Relaxed structures: P42/mnm MoO2(101) on P3121 GeO2(10-10)

1 cell of MoO2(101) on 1 of GeO2(10-10), with [010] along [1-210]; the film is strained by +0.8% and +0.3% in the plane and −0.3% along its normal. The learned potential PET-MAD placed the film on the substrate, for up to three pairs of terminations. DFT then relaxed up to 6 Å on each side of the interface, with the rest of the substrate held and the rest of the film rigid, and the same atoms of each slab alone.

The interface (15 Ge, 10 Mo and 50 O atoms), relaxed in r2SCAN+rVV10:
75
Lattice="4.9275 0 0 0 5.6507 0 0 0 44.8" pbc="T T F"
O 3.441 0.476 6.617
O 3.991 3.279 6.583
Ge 4.143 1.817 7.52
Ge 3.369 4.616 7.505
O 0.864 1.375 7.868
O 1.721 4.321 7.997
Ge 0.915 5.577 8.883
O 4.221 4.967 9.039
O 3.461 2.227 9.058
O 1.617 0.401 10.389
Ge 2.655 1.804 10.54
O 1.708 3.222 10.887
O 3.76 1.395 11.842
O 4.369 4.255 12.194
Ge 1.1 3.767 12.428
Ge 3.564 0 12.885
O 1.905 5.162 13.119
O 1.296 2.372 13.471
O 4.19 0.488 14.439
Ge 0.264 1.884 14.79
O 4.19 3.279 15.142
O 1.296 1.395 16.11
O 1.905 4.255 16.462
Ge 3.564 3.767 16.696
Ge 1.1 0 17.152
O 4.369 5.162 17.387
O 3.76 2.372 17.738
O 1.726 0.488 18.706
Ge 2.727 1.884 19.058
O 1.726 3.279 19.41
O 3.76 1.395 20.377
O 4.369 4.255 20.729
Ge 1.1 3.767 20.963
Ge 3.561 5.648 21.415
O 1.902 5.167 21.638
O 1.29 2.373 22.002
O 4.189 0.487 22.966
Ge 0.243 1.892 23.306
O 4.207 3.279 23.722
O 1.242 1.441 24.658
O 2.036 4.368 24.874
Ge 3.552 3.613 25.311
Ge 1.185 0.02 25.64
O 4.508 4.946 26.071
O 3.523 2.229 26.326
O 1.606 0.363 27.306
O 1.282 3.248 27.703
Mo 2.654 2.001 28.137
Mo 0.21 4.678 28.223
O 4.089 0.731 28.747
O 3.711 3.536 28.703
O 1.641 1.776 29.859
O 1.192 4.646 29.887
Mo 0.181 0.675 30.635
Mo 2.621 3.47 30.645
O 4.029 2.246 31.185
O 3.708 5.064 31.182
O 1.556 3.065 32.24
O 1.255 0.246 32.25
Mo 0.172 1.823 32.833
Mo 2.636 4.644 32.83
O 3.641 0.649 33.576
O 4.09 3.477 33.571
O 1.183 1.855 34.591
O 1.624 4.678 34.59
Mo 2.574 0.691 35.352
Mo 0.235 3.519 35.352
O 3.729 2.257 35.908
O 4.003 5.08 35.911
O 1.281 3.158 37.048
O 1.524 0.332 37.055
Mo 2.799 1.859 37.515
Mo 0.011 4.686 37.517
O 3.968 0.61 38.241
O 3.766 3.432 38.242

The strained slab of P42/mnm MoO2(101) alone (10 Mo and 20 O atoms), relaxed in r2SCAN+rVV10:
30
Lattice="4.9275 0 0 0 5.6507 0 0 0 24" pbc="T T F"
O 1.419 0.179 6.728
O 1.315 3.004 6.728
Mo 2.488 1.59 7.273
Mo 0.246 4.415 7.272
O 4.015 0.623 7.884
O 3.647 3.449 7.884
O 1.583 1.725 8.98
O 1.149 4.552 8.98
Mo 0.129 0.56 9.738
Mo 2.604 3.385 9.735
O 3.982 2.143 10.286
O 3.678 4.969 10.285
O 1.22 0.142 11.342
O 1.512 2.967 11.34
Mo 0.135 1.715 11.92
Mo 2.599 4.536 11.917
O 3.603 0.541 12.664
O 4.052 3.369 12.659
O 1.145 1.747 13.678
O 1.587 4.571 13.678
Mo 2.536 0.583 14.439
Mo 0.197 3.411 14.439
O 3.692 2.149 14.995
O 3.965 4.973 14.998
O 1.487 0.224 16.142
O 1.243 3.05 16.136
Mo 2.761 1.751 16.602
Mo 4.901 4.578 16.604
O 3.93 0.502 17.329
O 3.729 3.324 17.329
